Relaxed crystal structures

GdMgAu (P-62m), relaxed in PBE:
{"group": "P-62m", "cell": {"a": 7.676, "c": 4.153}, "sites": [["Gd", "3f", 0.4118, 0, 0], ["Mg", "3g", 0.7551, 0, 0.5], ["Au", "1a", 0, 0, 0], ["Au", "2d", "1/3", "2/3", 0.5]]}

Gd2MgPd2 (P4/mbm), relaxed in PBE:
{"group": "P4/mbm", "cell": {"a": 7.693, "c": 3.9}, "sites": [["Gd", "4h", 0.1694, 0.6694, 0.5], ["Mg", "2a", 0, 0, 0], ["Pd", "4g", 0.3678, 0.8678, 0]]}

GdMg2Pd (Cmcm), relaxed in PBE:
{"group": "Cmcm", "cell": {"a": 4.213, "b": 10.278, "c": 8.357}, "sites": [["Gd", "4c", 0, 0.4388, 0.25], ["Pd", "4c", 0, 0.7289, 0.25], ["Mg", "8f", 0, 0.1495, 0.0537]]}

Gd2Mg3Au5 (R-3m), relaxed in PBE:
{"group": "R-3m", "cell": {"a": 4.766, "c": 32.007}, "sites": [["Gd", "6c", 0, 0, 0.4019], ["Mg", "3a", 0, 0, 0], ["Mg", "6c", 0, 0, 0.1977], ["Au", "6c", 0, 0, 0.1103], ["Au", "6c", 0, 0, 0.3074], ["Au", "3b", 0, 0, 0.5]]}

GdMgAu2 (P4/mmm), relaxed in PBE:
{"group": "P4/mmm", "cell": {"a": 4.945, "c": 10.561}, "sites": [["Gd", "1a", 0, 0, 0], ["Mg", "1c", 0.5, 0.5, 0], ["Mg", "2g", 0, 0, 0.3413], ["Gd", "2h", 0.5, 0.5, 0.3272], ["Au", "4i", 0, 0.5, 0.1663], ["Au", "2e", 0, 0.5, 0.5]]}

GdMgAu2 (P4/mmm), relaxed in PBE:
{"group": "P4/mmm", "cell": {"a": 4.908, "c": 3.589}, "sites": [["Gd", "1a", 0, 0, 0], ["Mg", "1c", 0.5, 0.5, 0], ["Au", "2e", 0, 0.5, 0.5]]}

GdMgPt2 (P63/mmc), relaxed in PBE:
{"group": "P6_3/mmc", "cell": {"a": 4.519, "c": 9.087}, "sites": [["Gd", "2c", "1/3", "2/3", 0.25], ["Mg", "2a", 0, 0, 0], ["Pt", "4f", "1/3", "2/3", 0.5887]]}

Gd2Mg3Au5 (I4/m), relaxed in PBE:
{"group": "I4/m", "cell": {"a": 10.938, "c": 6.961}, "sites": [["Gd", "8h", 0.3978, 0.2027, 0], ["Mg", "2a", 0, 0, 0], ["Mg", "2b", 0, 0, 0.5], ["Mg", "8h", 0.3033, 0.8966, 0], ["Au", "16i", 0.1891, 0.0926, 0.2345], ["Au", "4d", 0, 0.5, 0.25]]}

GdMgRh2 (Fm-3m), relaxed in PBE:
{"group": "Fm-3m", "cell": {"a": 6.607}, "sites": [["Gd", "4a", 0, 0, 0], ["Mg", "4b", 0.5, 0.5, 0.5], ["Rh", "8c", 0.25, 0.25, 0.25]]}

GdMgPd (P-62m), relaxed in PBE:
{"group": "P-62m", "cell": {"a": 7.524, "c": 4.11}, "sites": [["Gd", "3f", 0.4129, 0, 0], ["Mg", "3g", 0.7571, 0, 0.5], ["Pd", "1a", 0, 0, 0], ["Pd", "2d", "1/3", "2/3", 0.5]]}

Gd3Mg2Au5 (R-3m), relaxed in PBE:
{"group": "R-3m", "cell": {"a": 5.033, "c": 30.254}, "sites": [["Mg", "6c", 0, 0, 0.3999], ["Gd", "3a", 0, 0, 0], ["Gd", "6c", 0, 0, 0.205], ["Au", "6c", 0, 0, 0.1019], ["Au", "6c", 0, 0, 0.3042], ["Au", "3b", 0, 0, 0.5]]}

GdMgAu2 (P63/mmc), relaxed in PBE:
{"group": "P6_3/mmc", "cell": {"a": 4.698, "c": 9.207}, "sites": [["Gd", "2c", "1/3", "2/3", 0.25], ["Mg", "2a", 0, 0, 0], ["Au", "4f", "1/3", "2/3", 0.5854]]}
